Relaxed surfaces of LaAg3Sb2S6 (R3)

Miller indices refer to the conventional cell with roughly a = 7.3 Å, c = 22.3 Å. A slab's termination, or an adsorbate's site, needn't be the most stable one. Unless it was free, the lattice is the bulk crystal's, which may come from another functional.

A (11-23) slab (12 Ag, 4 La, 24 S and 8 Sb atoms), relaxed in r2SCAN+rVV10 with the first 21 atoms held:
48
Lattice="8.2823 0 0 3.1798 12.1616 0 0 0 27.6244" pbc="T T F"
Ag 2.659 0.301 11.364
S 1.177 3.888 11.444
La 8.218 6.513 11.612
Sb 9.271 10.569 11.608
Sb 7.443 2.385 11.762
Ag 3.976 6.304 11.845
S 4.931 0.629 11.95
S 7.17 9.204 11.955
S 5.866 4.959 12.324
Ag 2.586 3.977 13.334
S 7.533 2.236 14.291
S 8.588 6.677 14.493
Ag 2.659 6.797 14.599
S 9.46 10.384 14.679
La 5.038 0.848 14.847
Sb 6.091 4.904 14.844
Sb 7.443 8.881 14.997
Ag 0.796 0.639 15.081
S 3.99 3.539 15.191
S 4.931 7.126 15.185
S 5.866 11.455 15.56
S 4.416 9.379 8.163
S 2.46 1.432 8.371
Sb 2.518 7.797 8.679
Sb 1.115 3.75 8.764
La 3.43 12.037 8.787
S 7.305 2.493 8.876
S 8.228 6.124 8.853
Ag 7.255 11.987 8.898
S 3.594 5.627 8.967
Ag 5.901 5.987 9.021
S 9.165 10.599 9.117
Ag 5.878 9.418 9.995
S 2.402 8.019 11.182
S 0.304 0.127 11.611
Ag 10.83 10.21 16.592
Ag 7.789 1.778 17.433
Ag 9.5 7.539 17.533
S 7.453 8.778 17.517
S 5.463 1.178 17.656
Sb 4.196 3.314 17.849
Ag 8.725 4.69 17.887
La 4.9 7.387 17.941
S 6.29 4.854 17.953
Sb 5.92 11.592 18.031
S 1.8 1.749 18.084
S 2.633 5.764 18.228
S 3.964 10.108 18.481

A (0001) slab (12 Ag, 4 La, 24 S and 8 Sb atoms), relaxed in r2SCAN+rVV10 with the first 18 atoms held:
48
Lattice="7.2575 0 0 0 12.5704 0 0 0 29.9283" pbc="T T F"
S 2.634 0.131 12.913
S 5.827 2.216 12.913
S 2.425 3.938 12.913
S 6.263 6.416 12.913
S 2.198 8.501 12.913
S 6.054 10.224 12.913
Ag 1.503 3.226 14.964
Ag 5.672 3.371 14.964
Ag 0.083 5.973 14.964
Ag 5.131 9.512 14.964
Ag 2.043 9.656 14.964
Ag 3.712 12.259 14.964
S 1.067 2.334 17.115
S 5.116 4.194 17.115
S 1.074 6.043 17.115
S 4.696 8.619 17.115
S 1.488 10.479 17.115
S 4.703 12.328 17.115
S 4.41 8.899 8.994
Ag 6.507 9.999 9.113
Ag 5.14 6.689 9.272
Ag 1.83 8.512 9.266
S 1.34 11.019 9.613
S 4.717 4.413 9.935
S 1.485 6.114 9.9
S 5.086 0.118 9.989
S 1.134 1.916 9.972
Sb 0.059 0.149 11.225
La 7.244 4.132 11.321
La 3.673 10.52 11.278
Sb 3.709 1.867 11.453
Sb 3.396 5.854 11.499
Sb 7.253 8.355 11.781
Sb 7.233 4.185 18.317
Sb 3.666 10.477 18.397
La 7.236 8.377 18.545
La 3.656 2.09 18.652
Sb 7.197 12.56 18.912
Sb 3.699 6.302 19.255
S 5.975 1.736 20.245
S 6.407 10.586 20.172
S 2.088 0.29 20.287
S 5.776 6.766 20.466
S 2.143 7.87 20.485
S 2.945 4.236 20.588
Ag 1.714 10.333 20.725
Ag 0.981 2.683 20.823
Ag 0.735 5.602 20.794

A (10-14) slab (9 Ag, 3 La, 18 S and 6 Sb atoms), relaxed in r2SCAN+rVV10 with the first 14 atoms held:
36
Lattice="7.2575 0 0 0 11.0122 0 0 0 27.779" pbc="T T F"
Ag 5.672 2.935 11.804
Ag 1.503 3.045 11.898
S 4.703 7.08 12.511
Sb 3.629 9.364 12.687
S 2.425 1.173 12.996
S 1.488 8.487 13.711
La 0 10.963 14.041
S 5.827 2.484 14.114
Ag 3.712 5.738 14.193
S 4.696 9.903 14.917
Sb 3.629 1.76 15.149
S 2.634 4.07 15.467
Ag 2.043 7.718 15.881
Ag 5.131 7.828 15.975
Sb 0.259 4.553 8.848
S 1.74 2.651 9.019
S 5.881 7.467 8.955
S 5.346 3.643 9.535
S 2.187 8.362 9.485
Ag 4.395 9.436 9.865
La 3.712 5.983 10.12
Ag 0.333 1.103 10.154
Sb 0.113 7.997 10.854
S 1.006 5.328 11.112
S 6.296 10.48 11.25
S 1.161 0.74 16.53
Sb 7.254 2.982 16.96
S 5.986 5.861 17.046
Ag 5.31 10.667 17.603
Ag 0.722 9.716 17.718
S 5.08 2.13 17.928
La 3.501 4.569 18.02
S 2.157 7.221 18.212
S 1.122 3.59 19.037
Sb 7.127 6.661 19.079
S 6.14 8.888 19.149
